Relaxed structures from a DFT study of As substituting for Si at the coincidence interface of Si-terminated CoSi2(111) with Ta-terminated WC-type TaN(0001)

They can include metastable forms and reference structures, such as a clean host or a free molecule. Learned potentials proposed many of the starting structures, and made any amorphous part.

A periodic cell (AsCo35N36Si69Ta48), relaxed in r2SCAN with the first 45 atoms held:
189
Lattice="9.3964 3.255 0 -7.5171 6.51 0 -0.1639 0.9145 26.5371" pbc="T T T"
Si 1.687 0.742 0.128
Si -0.131 4.011 0.103
Si 3.576 4.045 0.129
Si 7.318 3.988 0.099
Si -3.946 4.058 0.101
Si -2.024 7.272 0.135
Si 1.707 7.274 0.096
N 1.868 2.199 21.622
N -0.972 2.737 21.575
N 6.531 3.838 21.599
N 3.727 4.382 21.619
N 0.939 4.903 21.608
N -1.88 5.462 21.583
N -4.708 6.033 21.604
N 5.61 6.568 21.572
N -2.832 8.194 21.626
N 2.803 7.103 21.67
N -0.011 7.632 21.677
N 1.852 9.805 21.669
Ta 0.573 3.221 23.025
Ta 5.259 4.99 23.018
Ta -3.072 6.56 23.031
Ta -2.212 3.837 23.082
Ta 8.086 4.396 23.073
Ta 2.438 5.461 23.113
Ta -0.325 5.97 23.085
Ta -5.94 7.055 23.11
Ta 4.397 7.661 23.074
Ta -1.253 8.77 23.114
Ta 3.425 2.756 23.169
Ta 1.547 8.18 23.328
Si 5.187 3.729 25.204
Si 1.699 3.808 25.207
Si 3.328 7.011 25.234
Si -0.369 7.232 25.238
Si -4.138 7.261 25.209
Si 1.672 10.322 25.232
Si -2.219 3.852 25.54
Co -0.35 2.758 25.626
Co -2.204 6.015 25.647
Co 5.301 6.028 25.629
Co -5.937 5.936 25.697
Co 1.456 6.027 25.702
Co -0.284 9.345 25.703
Co 3.421 2.764 26.134
Si -0.177 1.841 1.571
Si -5.81 5.098 1.583
Si -2.041 5.107 1.579
Si 1.699 5.108 1.586
Si 5.46 5.117 1.573
Si -0.164 8.367 1.586
Si 3.588 1.85 1.79
Co -3.923 4.023 2.342
Co -0.175 4.01 2.346
Co 7.339 4.03 2.342
Co 1.708 7.274 2.348
Co 1.673 0.745 2.376
Co 3.586 4.059 2.379
Co -2.014 7.259 2.384
Si 3.592 6.218 3.148
Si -2.053 2.938 3.15
Si 1.698 2.935 3.154
Si 5.474 2.945 3.151
Si -3.927 6.183 3.151
Si -0.148 6.17 3.154
Si 1.68 9.435 3.152
Si 1.702 0.762 4.679
Si -3.928 4.025 4.659
Si -0.174 4.018 4.665
Si 3.584 4.022 4.683
Si 7.341 4.032 4.661
Si -2.044 7.28 4.687
Si 1.703 7.274 4.667
Co 1.706 2.93 5.441
Co 5.47 2.946 5.437
Co -3.923 6.197 5.435
Co -0.172 6.184 5.448
Co 3.588 6.19 5.433
Co 1.694 9.447 5.438
Co -2.057 2.947 5.451
Si -0.179 1.854 6.197
Si 3.592 1.857 6.209
Si -2.05 5.11 6.232
Si 1.71 5.103 6.203
Si 5.467 5.111 6.225
Si -0.177 8.36 6.207
Si 3.587 8.364 6.159
Si 1.702 2.935 7.728
Si -2.078 2.96 7.742
Si 5.472 2.96 7.72
Si -3.897 6.218 7.717
Si -0.177 6.182 7.739
Si 3.59 6.161 7.722
Si 1.698 9.444 7.724
Co 3.64 8.338 8.438
Co -0.214 1.873 8.515
Co 3.618 1.885 8.528
Co 1.709 5.09 8.509
Co -0.201 8.355 8.514
Co -2.055 5.119 8.571
Co 5.459 5.104 8.56
Si -5.809 7.27 9.11
Si 1.731 7.285 9.171
Si -3.895 4.005 9.323
Si 3.574 4.034 9.331
Si 7.331 4.008 9.302
Si -0.176 4.055 9.32
Si -2.072 7.273 9.33
Si -0.192 1.943 10.732
Si 3.698 8.324 10.672
Si -0.265 8.355 10.742
Si 3.555 1.847 10.777
Si -2.06 5.126 10.838
Si 1.709 5.121 10.764
Si 5.448 5.103 10.823
Co -5.86 7.276 11.323
Co 1.773 7.354 11.411
Co 7.236 3.913 11.734
Co -3.822 3.948 11.837
Co -0.181 4.124 11.774
Co 3.519 4.102 11.796
Co -2.135 7.221 11.899
Si -0.032 6.378 12.075
Si -1.95 2.765 12.229
Si 1.705 2.818 12.234
Si 5.299 2.935 12.173
Si 3.595 6.307 12.172
Si -4.189 6.167 12.263
As 1.766 9.53 12.301
Ta 5.322 4.936 14.137
Ta 3.441 2.786 14.3
Ta 2.46 5.448 14.326
Ta -5.947 7.124 14.268
Ta 4.399 7.66 14.347
Ta 0.538 3.313 14.412
Ta -2.216 3.899 14.414
Ta 8.111 4.372 14.355
Ta -0.382 5.977 14.441
Ta 1.556 8.091 14.383
Ta -1.215 8.684 14.363
Ta -3.095 6.582 14.457
N 1.867 2.221 15.791
N -0.986 2.743 15.849
N 6.554 3.844 15.777
N 3.744 4.385 15.751
N -4.716 6.023 15.818
N 5.604 6.558 15.794
N 2.811 7.072 15.823
N -2.817 8.201 15.847
N 1.867 9.792 15.795
N 0.918 4.91 15.873
N -1.911 5.476 15.917
N -0.003 7.626 15.872
Ta 5.302 4.925 17.221
Ta 3.431 2.758 17.251
Ta 0.608 3.289 17.279
Ta -2.22 3.832 17.285
Ta 8.123 4.376 17.262
Ta 2.491 5.463 17.264
Ta -0.327 6.008 17.311
Ta -3.157 6.562 17.298
Ta -5.972 7.095 17.252
Ta 4.36 7.636 17.262
Ta 1.553 8.178 17.287
Ta -1.268 8.728 17.276
N 1.867 2.206 18.716
N -0.963 2.744 18.721
N 6.554 3.841 18.707
N 3.74 4.381 18.706
N 0.93 4.922 18.729
N -1.896 5.466 18.735
N -4.726 6.012 18.72
N 5.609 6.549 18.706
N 2.798 7.095 18.735
N -0.011 7.642 18.747
N -2.837 8.192 18.728
N 1.861 9.802 18.729
Ta 5.299 4.923 20.148
Ta 3.426 2.756 20.183
Ta 0.612 3.291 20.164
Ta -2.213 3.837 20.162
Ta 8.119 4.372 20.173
Ta 2.491 5.469 20.186
Ta -0.321 6.01 20.191
Ta -3.15 6.558 20.171
Ta -5.973 7.094 20.183
Ta 4.36 7.645 20.174
Ta 1.548 8.18 20.233
Ta -1.27 8.722 20.189

A periodic cell (AsCo35N36Si69Ta48), relaxed in r2SCAN with the first 45 atoms held:
189
Lattice="9.3964 3.255 0 -7.5171 6.51 0 -0.1639 0.9145 26.5371" pbc="T T T"
Si 1.687 0.742 0.128
Si -0.131 4.011 0.103
Si 3.576 4.045 0.129
Si 7.318 3.988 0.099
Si -3.946 4.058 0.101
Si -2.024 7.272 0.135
Si 1.707 7.274 0.096
N 1.868 2.199 21.622
N -0.972 2.737 21.575
N 6.531 3.838 21.599
N 3.727 4.382 21.619
N 0.939 4.903 21.608
N -1.88 5.462 21.583
N -4.708 6.033 21.604
N 5.61 6.568 21.572
N -2.832 8.194 21.626
N 2.803 7.103 21.67
N -0.011 7.632 21.677
N 1.852 9.805 21.669
Ta 0.573 3.221 23.025
Ta 5.259 4.99 23.018
Ta -3.072 6.56 23.031
Ta -2.212 3.837 23.082
Ta 8.086 4.396 23.073
Ta 2.438 5.461 23.113
Ta -0.325 5.97 23.085
Ta -5.94 7.055 23.11
Ta 4.397 7.661 23.074
Ta -1.253 8.77 23.114
Ta 3.425 2.756 23.169
Ta 1.547 8.18 23.328
Si 5.187 3.729 25.204
Si 1.699 3.808 25.207
Si 3.328 7.011 25.234
Si -0.369 7.232 25.238
Si -4.138 7.261 25.209
Si 1.672 10.322 25.232
Si -2.219 3.852 25.54
Co -0.35 2.758 25.626
Co -2.204 6.015 25.647
Co 5.301 6.028 25.629
Co -5.937 5.936 25.697
Co 1.456 6.027 25.702
Co -0.284 9.345 25.703
Co 3.421 2.764 26.134
Si -0.176 1.836 1.571
Si -5.809 5.092 1.582
Si -2.039 5.102 1.578
Si 1.701 5.102 1.586
Si 5.461 5.109 1.573
Si -0.162 8.361 1.587
Si 3.589 1.842 1.79
Co -3.921 4.015 2.342
Co -0.172 4.004 2.346
Co 7.341 4.023 2.342
Co 1.71 7.268 2.349
Co 1.673 0.737 2.377
Co 3.588 4.051 2.38
Co -2.011 7.251 2.385
Si -2.05 2.929 3.148
Si -3.925 6.174 3.147
Si 3.594 6.209 3.148
Si 1.7 2.927 3.154
Si 5.478 2.936 3.153
Si -0.145 6.162 3.156
Si 1.682 9.427 3.155
Si -3.925 4.008 4.659
Si -0.17 4.005 4.667
Si 3.589 4.005 4.684
Si 7.346 4.015 4.662
Si -5.813 7.256 4.679
Si -2.037 7.265 4.688
Si 1.709 7.259 4.668
Co -2.052 2.928 5.445
Co 1.708 2.914 5.441
Co 5.478 2.928 5.441
Co -3.918 6.18 5.428
Co -0.163 6.172 5.45
Co 3.593 6.171 5.434
Co 1.697 9.43 5.442
Si -0.176 1.836 6.203
Si 3.597 1.838 6.199
Si -2.043 5.092 6.22
Si 1.714 5.085 6.205
Si 5.474 5.093 6.227
Si -0.17 8.341 6.222
Si 3.593 8.347 6.158
Si -2.071 2.931 7.739
Si 1.702 2.91 7.728
Si 5.492 2.935 7.726
Si 3.597 6.141 7.723
Si -3.89 6.193 7.713
Si -0.168 6.161 7.745
Si 1.703 9.415 7.731
Co 3.642 8.315 8.437
Co -0.213 1.838 8.522
Co 3.628 1.862 8.508
Co -2.046 5.089 8.545
Co 1.716 5.067 8.511
Co -0.186 8.33 8.54
Co 5.469 5.083 8.561
Si -5.801 7.25 9.11
Si 1.733 7.253 9.205
Si -3.897 3.99 9.328
Si -0.164 4.004 9.313
Si 3.586 4.016 9.316
Si 7.335 3.979 9.32
Si -2.054 7.247 9.345
Si 3.603 8.321 10.648
Si 3.571 1.879 10.736
Si -0.191 1.83 10.765
Si -2.004 5.063 10.786
Si 1.724 5.078 10.763
Si 5.472 5.064 10.824
Si -0.182 8.332 10.785
Co -5.824 7.257 11.324
Co 1.806 7.304 11.492
Co -0.163 4.056 11.742
Co -3.789 3.913 11.807
Co 7.246 3.872 11.788
Co 3.536 4.071 11.79
Co -2.062 7.178 11.825
Si -0.004 6.301 12.073
Si -1.932 2.732 12.238
Si 1.72 2.785 12.241
Si 5.298 2.885 12.183
Si 3.644 6.26 12.153
Si 1.797 9.505 12.23
As -4.168 6.119 12.309
Ta 5.321 4.938 14.131
Ta 3.436 2.804 14.318
Ta 8.126 4.357 14.341
Ta 2.45 5.46 14.306
Ta -5.958 7.124 14.26
Ta 4.387 7.645 14.345
Ta 0.536 3.315 14.407
Ta -2.22 3.893 14.416
Ta -0.391 5.986 14.447
Ta 1.548 8.112 14.361
Ta -1.22 8.684 14.372
Ta -3.088 6.604 14.479
N 1.864 2.227 15.793
N -0.985 2.749 15.847
N 6.559 3.849 15.771
N 3.741 4.394 15.753
N -4.717 6.024 15.818
N 5.605 6.559 15.794
N 2.806 7.078 15.814
N 1.87 9.794 15.79
N 0.914 4.917 15.866
N -1.917 5.479 15.921
N -0.005 7.63 15.875
N -2.822 8.21 15.861
Ta 5.302 4.928 17.219
Ta 3.428 2.763 17.256
Ta 0.607 3.294 17.277
Ta -2.22 3.835 17.285
Ta 8.124 4.38 17.258
Ta 2.49 5.468 17.259
Ta -0.328 6.012 17.311
Ta -3.159 6.565 17.305
Ta -5.972 7.098 17.25
Ta 4.358 7.639 17.259
Ta 1.553 8.181 17.282
Ta -1.268 8.733 17.279
N 1.866 2.209 18.717
N -0.963 2.746 18.72
N 6.554 3.845 18.706
N 3.739 4.385 18.706
N 0.929 4.925 18.728
N -1.896 5.468 18.737
N -4.728 6.013 18.72
N 5.609 6.551 18.706
N 2.797 7.098 18.732
N -0.01 7.645 18.747
N -2.838 8.195 18.732
N 1.861 9.804 18.727
Ta 5.299 4.925 20.148
Ta 3.426 2.758 20.184
Ta 0.611 3.292 20.164
Ta -2.214 3.838 20.162
Ta 8.118 4.373 20.171
Ta 2.49 5.471 20.184
Ta -0.321 6.011 20.191
Ta -3.151 6.559 20.172
Ta -5.974 7.095 20.183
Ta 4.359 7.646 20.173
Ta 1.548 8.181 20.232
Ta -1.27 8.723 20.19

A periodic cell (AsCo35N36Si69Ta48), relaxed in r2SCAN with the first 45 atoms held:
189
Lattice="9.3964 3.255 0 -7.5171 6.51 0 -0.1639 0.9145 26.5371" pbc="T T T"
Si 1.687 0.742 0.128
Si -0.131 4.011 0.103
Si 3.576 4.045 0.129
Si 7.318 3.988 0.099
Si -3.946 4.058 0.101
Si -2.024 7.272 0.135
Si 1.707 7.274 0.096
N 1.868 2.199 21.622
N -0.972 2.737 21.575
N 6.531 3.838 21.599
N 3.727 4.382 21.619
N 0.939 4.903 21.608
N -1.88 5.462 21.583
N -4.708 6.033 21.604
N 5.61 6.568 21.572
N -2.832 8.194 21.626
N 2.803 7.103 21.67
N -0.011 7.632 21.677
N 1.852 9.805 21.669
Ta 0.573 3.221 23.025
Ta 5.259 4.99 23.018
Ta -3.072 6.56 23.031
Ta -2.212 3.837 23.082
Ta 8.086 4.396 23.073
Ta 2.438 5.461 23.113
Ta -0.325 5.97 23.085
Ta -5.94 7.055 23.11
Ta 4.397 7.661 23.074
Ta -1.253 8.77 23.114
Ta 3.425 2.756 23.169
Ta 1.547 8.18 23.328
Si 5.187 3.729 25.204
Si 1.699 3.808 25.207
Si 3.328 7.011 25.234
Si -0.369 7.232 25.238
Si -4.138 7.261 25.209
Si 1.672 10.322 25.232
Si -2.219 3.852 25.54
Co -0.35 2.758 25.626
Co -2.204 6.015 25.647
Co 5.301 6.028 25.629
Co -5.937 5.936 25.697
Co 1.456 6.027 25.702
Co -0.284 9.345 25.703
Co 3.421 2.764 26.134
Si -0.175 1.827 1.571
Si -5.807 5.083 1.582
Si -2.037 5.093 1.578
Si 1.702 5.092 1.586
Si 5.464 5.101 1.573
Si -0.16 8.353 1.586
Si 3.591 1.83 1.79
Co -3.919 4.006 2.341
Co -0.17 3.993 2.346
Co 7.344 4.013 2.341
Co 1.712 7.256 2.348
Co 1.675 0.727 2.376
Co 3.591 4.039 2.378
Co -2.009 7.241 2.385
Si -2.048 2.918 3.148
Si -3.923 6.162 3.148
Si 3.597 6.197 3.144
Si 1.703 2.915 3.152
Si 5.481 2.924 3.154
Si -0.143 6.15 3.155
Si 1.684 9.414 3.152
Si -3.919 3.988 4.658
Si -0.166 3.982 4.665
Si 3.597 3.982 4.684
Si 7.351 3.992 4.66
Si -5.807 7.232 4.678
Si -2.033 7.242 4.689
Si 1.714 7.235 4.667
Co -2.049 2.905 5.446
Co 1.716 2.89 5.437
Co 5.485 2.903 5.443
Co -0.161 6.147 5.448
Co 3.602 6.15 5.429
Co -3.914 6.157 5.431
Co 1.703 9.403 5.439
Si -0.17 1.811 6.187
Si 3.603 1.813 6.202
Si -2.038 5.066 6.223
Si 1.721 5.061 6.192
Si 5.478 5.067 6.228
Si -0.163 8.315 6.223
Si 3.598 8.321 6.168
Si -2.07 2.899 7.741
Si 1.714 2.874 7.725
Si 5.498 2.897 7.724
Si -0.16 6.127 7.742
Si 3.609 6.112 7.72
Si -3.887 6.153 7.715
Si 1.716 9.371 7.725
Co -0.208 1.792 8.493
Co 3.642 1.817 8.515
Co 1.729 5.039 8.488
Co -0.171 8.294 8.543
Co 3.651 8.277 8.453
Co 5.468 5.043 8.565
Co -2.043 5.054 8.552
Si -5.798 7.213 9.105
Si 1.752 7.227 9.216
Si 7.329 3.936 9.31
Si -3.891 3.952 9.335
Si -0.157 3.965 9.289
Si 3.586 3.965 9.321
Si -2.022 7.202 9.331
Si 3.645 1.73 10.737
Si -0.246 1.75 10.718
Si 1.738 5.091 10.722
Si 3.666 8.3 10.702
Si -2.042 5.048 10.814
Si 5.469 5.031 10.828
Si -0.17 8.292 10.797
Co -5.815 7.225 11.315
Co 1.818 7.287 11.504
Co -0.173 4.017 11.632
Co 7.24 3.841 11.796
Co -3.801 3.891 11.823
Co 3.529 4.036 11.778
Co -2.054 7.133 11.879
Si 0.021 6.231 12.067
Si -1.922 2.717 12.227
Si 5.295 2.852 12.185
Si 3.647 6.224 12.162
Si 1.812 9.486 12.233
As 1.719 2.728 12.299
Si -4.136 6.105 12.252
Ta 5.318 4.94 14.132
Ta 3.457 2.811 14.334
Ta 8.127 4.362 14.342
Ta 2.448 5.476 14.324
Ta -5.946 7.12 14.257
Ta 4.39 7.666 14.325
Ta 0.528 3.335 14.422
Ta -2.224 3.898 14.404
Ta 1.545 8.122 14.372
Ta -1.214 8.692 14.377
Ta -0.386 6.002 14.452
Ta -3.098 6.6 14.456
N 1.861 2.232 15.795
N -0.985 2.756 15.847
N 6.561 3.857 15.774
N 3.742 4.403 15.763
N -4.72 6.028 15.812
N 5.602 6.567 15.783
N 2.801 7.086 15.821
N 1.869 9.799 15.792
N 0.915 4.926 15.875
N -1.919 5.485 15.916
N -0.009 7.635 15.882
N -2.824 8.216 15.855
Ta 5.302 4.934 17.22
Ta -5.973 7.103 17.25
Ta 3.427 2.768 17.259
Ta 0.606 3.298 17.282
Ta -2.222 3.841 17.281
Ta 8.123 4.385 17.258
Ta 2.489 5.473 17.265
Ta -0.331 6.016 17.313
Ta -3.161 6.569 17.297
Ta 4.357 7.643 17.255
Ta 1.551 8.186 17.286
Ta -1.27 8.738 17.281
N 1.865 2.211 18.718
N -0.965 2.75 18.72
N 6.554 3.849 18.706
N 3.739 4.389 18.708
N 0.928 4.928 18.731
N -1.899 5.471 18.735
N -4.728 6.017 18.718
N 5.608 6.555 18.704
N 2.797 7.101 18.733
N -0.012 7.648 18.748
N -2.839 8.197 18.731
N 1.86 9.808 18.729
Ta 5.299 4.927 20.148
Ta 3.426 2.759 20.185
Ta 0.611 3.294 20.165
Ta -2.215 3.84 20.161
Ta 8.118 4.375 20.172
Ta 2.49 5.473 20.186
Ta -0.322 6.013 20.192
Ta -3.151 6.561 20.171
Ta -5.974 7.097 20.183
Ta 4.359 7.648 20.172
Ta 1.548 8.183 20.233
Ta -1.271 8.725 20.19

A periodic cell (AsCo35N36Si69Ta48), relaxed in r2SCAN with the first 45 atoms held:
189
Lattice="9.3964 3.255 0 -7.5171 6.51 0 -0.1639 0.9145 26.5371" pbc="T T T"
Si 1.687 0.742 0.128
Si -0.131 4.011 0.103
Si 3.576 4.045 0.129
Si 7.318 3.988 0.099
Si -3.946 4.058 0.101
Si -2.024 7.272 0.135
Si 1.707 7.274 0.096
N 1.868 2.199 21.622
N -0.972 2.737 21.575
N 6.531 3.838 21.599
N 3.727 4.382 21.619
N 0.939 4.903 21.608
N -1.88 5.462 21.583
N -4.708 6.033 21.604
N 5.61 6.568 21.572
N -2.832 8.194 21.626
N 2.803 7.103 21.67
N -0.011 7.632 21.677
N 1.852 9.805 21.669
Ta 0.573 3.221 23.025
Ta 5.259 4.99 23.018
Ta -3.072 6.56 23.031
Ta -2.212 3.837 23.082
Ta 8.086 4.396 23.073
Ta 2.438 5.461 23.113
Ta -0.325 5.97 23.085
Ta -5.94 7.055 23.11
Ta 4.397 7.661 23.074
Ta -1.253 8.77 23.114
Ta 3.425 2.756 23.169
Ta 1.547 8.18 23.328
Si 5.187 3.729 25.204
Si 1.699 3.808 25.207
Si 3.328 7.011 25.234
Si -0.369 7.232 25.238
Si -4.138 7.261 25.209
Si 1.672 10.322 25.232
Si -2.219 3.852 25.54
Co -0.35 2.758 25.626
Co -2.204 6.015 25.647
Co 5.301 6.028 25.629
Co -5.937 5.936 25.697
Co 1.456 6.027 25.702
Co -0.284 9.345 25.703
Co 3.421 2.764 26.134
Si -0.175 1.823 1.571
Si -5.807 5.081 1.582
Si -2.036 5.09 1.578
Si 1.703 5.088 1.586
Si 5.464 5.097 1.574
Si -0.16 8.349 1.587
Si 3.591 1.825 1.79
Co -3.919 4.002 2.341
Co -0.17 3.989 2.345
Co 7.343 4.008 2.342
Co 1.713 7.252 2.349
Co 1.674 0.723 2.377
Co 3.591 4.035 2.38
Co -2.009 7.237 2.385
Si -2.048 2.913 3.146
Si -3.923 6.158 3.148
Si 3.598 6.192 3.146
Si 1.703 2.91 3.155
Si 5.481 2.918 3.157
Si -0.143 6.145 3.156
Si 1.684 9.409 3.154
Si -3.919 3.98 4.658
Si -0.164 3.974 4.664
Si 3.598 3.972 4.686
Si 7.35 3.98 4.662
Si -5.81 7.225 4.678
Si -2.033 7.231 4.689
Si 1.716 7.225 4.667
Co -2.048 2.894 5.441
Co 1.717 2.882 5.443
Co 5.485 2.89 5.449
Co -3.917 6.149 5.43
Co -0.157 6.138 5.449
Co 3.603 6.139 5.433
Co 1.702 9.391 5.44
Si -0.17 1.8 6.187
Si 3.603 1.803 6.21
Si -2.039 5.058 6.213
Si 1.722 5.052 6.2
Si 5.481 5.055 6.226
Si -0.162 8.302 6.229
Si 3.597 8.311 6.171
Si -2.064 2.883 7.735
Si 1.715 2.857 7.731
Si 5.502 2.878 7.733
Si -3.896 6.147 7.715
Si -0.162 6.112 7.744
Si 3.609 6.094 7.722
Si 1.716 9.351 7.729
Co -0.204 1.771 8.492
Co 3.64 1.805 8.528
Co -2.055 5.045 8.532
Co 1.73 5.023 8.501
Co 3.647 8.258 8.457
Co 5.479 5.028 8.56
Co -0.169 8.274 8.552
Si -5.798 7.196 9.111
Si 1.756 7.203 9.231
Si -3.9 3.93 9.324
Si -0.167 3.944 9.258
Si 3.603 3.948 9.315
Si 7.344 3.929 9.318
Si -2.038 7.193 9.349
Si -0.197 1.754 10.741
Si 1.77 4.997 10.73
Si 3.665 8.275 10.709
Si 3.594 1.765 10.779
Si -2.086 5.007 10.774
Si 5.484 5.007 10.826
Si -0.165 8.297 10.785
Co -5.812 7.201 11.319
Co 1.834 7.256 11.527
Co -0.183 3.943 11.571
Co 7.251 3.816 11.807
Co -3.802 3.867 11.825
Co 3.542 4.007 11.789
Co -2.08 7.123 11.85
As 0.015 6.154 12.09
Si -1.917 2.694 12.227
Si 1.705 2.724 12.226
Si 5.304 2.833 12.194
Si -4.137 6.093 12.25
Si 3.659 6.189 12.16
Si 1.825 9.47 12.235
Ta 5.318 4.94 14.128
Ta 3.434 2.802 14.31
Ta 8.128 4.369 14.345
Ta 2.447 5.473 14.326
Ta -5.945 7.128 14.252
Ta 4.388 7.664 14.318
Ta 0.54 3.332 14.396
Ta -2.224 3.893 14.399
Ta 1.547 8.141 14.392
Ta -1.215 8.7 14.393
Ta -0.377 6.023 14.462
Ta -3.098 6.604 14.455
N 1.859 2.235 15.787
N -0.983 2.76 15.841
N 6.561 3.86 15.779
N 3.741 4.401 15.75
N -4.716 6.029 15.809
N 5.602 6.569 15.781
N 2.802 7.09 15.826
N 1.87 9.804 15.798
N 0.913 4.93 15.872
N -1.913 5.486 15.915
N -0.008 7.638 15.897
N -2.826 8.215 15.857
Ta 5.301 4.936 17.217
Ta -5.972 7.105 17.248
Ta 3.426 2.769 17.253
Ta 0.606 3.3 17.274
Ta -2.221 3.843 17.278
Ta 8.123 4.388 17.259
Ta 2.49 5.475 17.263
Ta -0.331 6.018 17.32
Ta -3.161 6.57 17.296
Ta 4.358 7.645 17.253
Ta 1.553 8.188 17.292
Ta -1.272 8.739 17.285
N 1.865 2.213 18.715
N -0.964 2.752 18.718
N 6.553 3.851 18.707
N 3.739 4.389 18.706
N 0.929 4.928 18.73
N -1.899 5.471 18.737
N -4.728 6.018 18.717
N 5.608 6.556 18.703
N 2.798 7.102 18.735
N -2.84 8.198 18.731
N 1.861 9.811 18.73
N -0.012 7.65 18.753
Ta 5.299 4.928 20.147
Ta 3.425 2.76 20.183
Ta 0.611 3.294 20.163
Ta -2.214 3.84 20.16
Ta 8.118 4.376 20.172
Ta 2.49 5.473 20.185
Ta -0.322 6.013 20.193
Ta -3.152 6.561 20.17
Ta -5.974 7.098 20.182
Ta 4.36 7.648 20.172
Ta 1.548 8.184 20.234
Ta -1.271 8.726 20.192

A periodic cell (AsCo35N36Si69Ta48), relaxed in r2SCAN with the first 45 atoms held:
189
Lattice="9.3964 3.255 0 -7.5171 6.51 0 -0.1639 0.9145 26.5371" pbc="T T T"
Si 1.687 0.742 0.128
Si -0.131 4.011 0.103
Si 3.576 4.045 0.129
Si 7.318 3.988 0.099
Si -3.946 4.058 0.101
Si -2.024 7.272 0.135
Si 1.707 7.274 0.096
N 1.868 2.199 21.622
N -0.972 2.737 21.575
N 6.531 3.838 21.599
N 3.727 4.382 21.619
N 0.939 4.903 21.608
N -1.88 5.462 21.583
N -4.708 6.033 21.604
N 5.61 6.568 21.572
N -2.832 8.194 21.626
N 2.803 7.103 21.67
N -0.011 7.632 21.677
N 1.852 9.805 21.669
Ta 0.573 3.221 23.025
Ta 5.259 4.99 23.018
Ta -3.072 6.56 23.031
Ta -2.212 3.837 23.082
Ta 8.086 4.396 23.073
Ta 2.438 5.461 23.113
Ta -0.325 5.97 23.085
Ta -5.94 7.055 23.11
Ta 4.397 7.661 23.074
Ta -1.253 8.77 23.114
Ta 3.425 2.756 23.169
Ta 1.547 8.18 23.328
Si 5.187 3.729 25.204
Si 1.699 3.808 25.207
Si 3.328 7.011 25.234
Si -0.369 7.232 25.238
Si -4.138 7.261 25.209
Si 1.672 10.322 25.232
Si -2.219 3.852 25.54
Co -0.35 2.758 25.626
Co -2.204 6.015 25.647
Co 5.301 6.028 25.629
Co -5.937 5.936 25.697
Co 1.456 6.027 25.702
Co -0.284 9.345 25.703
Co 3.421 2.764 26.134
Si -0.172 1.843 1.572
Si -5.805 5.1 1.583
Si -2.035 5.109 1.579
Si 1.704 5.11 1.586
Si 5.465 5.118 1.573
Si -0.159 8.369 1.587
Si 3.595 1.853 1.79
Co -3.917 4.025 2.343
Co -0.168 4.013 2.347
Co 7.346 4.032 2.342
Co 1.713 7.277 2.349
Co 1.679 0.747 2.376
Co 3.592 4.061 2.38
Co -2.007 7.26 2.385
Si 3.598 6.221 3.148
Si -2.046 2.941 3.15
Si 1.705 2.938 3.156
Si 5.483 2.947 3.152
Si -3.92 6.184 3.151
Si -0.14 6.173 3.157
Si 1.687 9.438 3.154
Si 1.716 0.767 4.679
Si -3.916 4.028 4.66
Si -0.16 4.024 4.667
Si 3.598 4.026 4.683
Si 7.354 4.037 4.661
Si -2.03 7.284 4.688
Si 1.716 7.279 4.667
Co 1.719 2.935 5.445
Co 5.486 2.949 5.439
Co -3.909 6.201 5.436
Co 3.6 6.194 5.434
Co 1.709 9.453 5.441
Co -2.042 2.951 5.451
Co -0.156 6.191 5.451
Si -0.165 1.859 6.204
Si 3.607 1.862 6.206
Si -2.034 5.115 6.231
Si 1.724 5.107 6.207
Si 5.481 5.117 6.221
Si -0.159 8.366 6.214
Si 3.601 8.368 6.162
Si 1.721 2.939 7.729
Si -2.06 2.963 7.74
Si 5.501 2.967 7.718
Si -3.882 6.228 7.715
Si -0.149 6.189 7.739
Si 3.603 6.173 7.721
Si 1.719 9.453 7.729
Co 3.654 8.354 8.444
Co -0.201 1.877 8.528
Co 3.639 1.895 8.525
Co 1.729 5.098 8.52
Co -0.164 8.36 8.528
Co -2.034 5.127 8.559
Co 5.478 5.108 8.555
Si -5.792 7.283 9.112
Si 1.761 7.291 9.196
Si -3.922 4.003 9.274
Si -0.127 4.028 9.294
Si 3.596 4.042 9.334
Si 7.347 4.011 9.307
Si -2.032 7.329 9.28
Si 3.689 8.381 10.695
Si -0.201 1.89 10.774
Si 3.597 1.863 10.779
Si 1.723 5.124 10.779
Si 5.483 5.117 10.819
As -2.037 5.161 10.838
Si -0.163 8.368 10.771
Co -5.832 7.32 11.322
Co 1.848 7.358 11.455
Co 7.271 3.91 11.74
Co -3.794 3.977 11.848
Co -0.184 4.137 11.811
Co 3.55 4.102 11.789
Co -2.083 7.232 11.933
Si 1.715 2.852 12.222
Si 5.33 2.939 12.169
Si 3.655 6.29 12.156
Si 0.075 6.441 12.172
Si 1.815 9.535 12.225
Si -1.935 2.733 12.275
Si -4.213 6.22 12.297
Ta 5.321 4.933 14.142
Ta 3.436 2.788 14.298
Ta 8.123 4.348 14.344
Ta 2.455 5.45 14.306
Ta -5.96 7.122 14.272
Ta 4.389 7.666 14.334
Ta 0.536 3.307 14.41
Ta -2.221 3.896 14.429
Ta 1.55 8.105 14.35
Ta -1.215 8.677 14.362
Ta -0.396 5.966 14.468
Ta -3.099 6.58 14.47
N 3.742 4.386 15.744
N 1.865 2.223 15.794
N -0.985 2.74 15.85
N 6.553 3.842 15.773
N -4.722 6.021 15.821
N 5.598 6.557 15.795
N 2.803 7.072 15.81
N 1.866 9.789 15.793
N 0.917 4.908 15.872
N -1.919 5.471 15.93
N -0.007 7.623 15.87
N -2.822 8.201 15.851
Ta 5.3 4.924 17.219
Ta 3.428 2.758 17.251
Ta 0.607 3.288 17.28
Ta -2.223 3.83 17.289
Ta 8.122 4.375 17.259
Ta 2.489 5.464 17.258
Ta -0.329 6.007 17.315
Ta -3.161 6.561 17.303
Ta -5.974 7.094 17.252
Ta 4.355 7.635 17.258
Ta 1.551 8.177 17.279
Ta -1.27 8.728 17.275
N 1.866 2.206 18.716
N -0.964 2.742 18.722
N 6.552 3.841 18.706
N 3.738 4.381 18.705
N 0.93 4.922 18.729
N -1.898 5.465 18.738
N -4.729 6.011 18.72
N 5.606 6.548 18.706
N 2.796 7.094 18.731
N -0.012 7.642 18.746
N -2.839 8.193 18.729
N 1.859 9.8 18.727
Ta 5.298 4.923 20.148
Ta 3.426 2.756 20.183
Ta 0.611 3.29 20.164
Ta -2.215 3.837 20.163
Ta 8.118 4.371 20.172
Ta 2.49 5.469 20.184
Ta -0.321 6.009 20.192
Ta -3.152 6.558 20.172
Ta -5.975 7.093 20.183
Ta 4.359 7.644 20.173
Ta 1.548 8.179 20.231
Ta -1.271 8.721 20.189
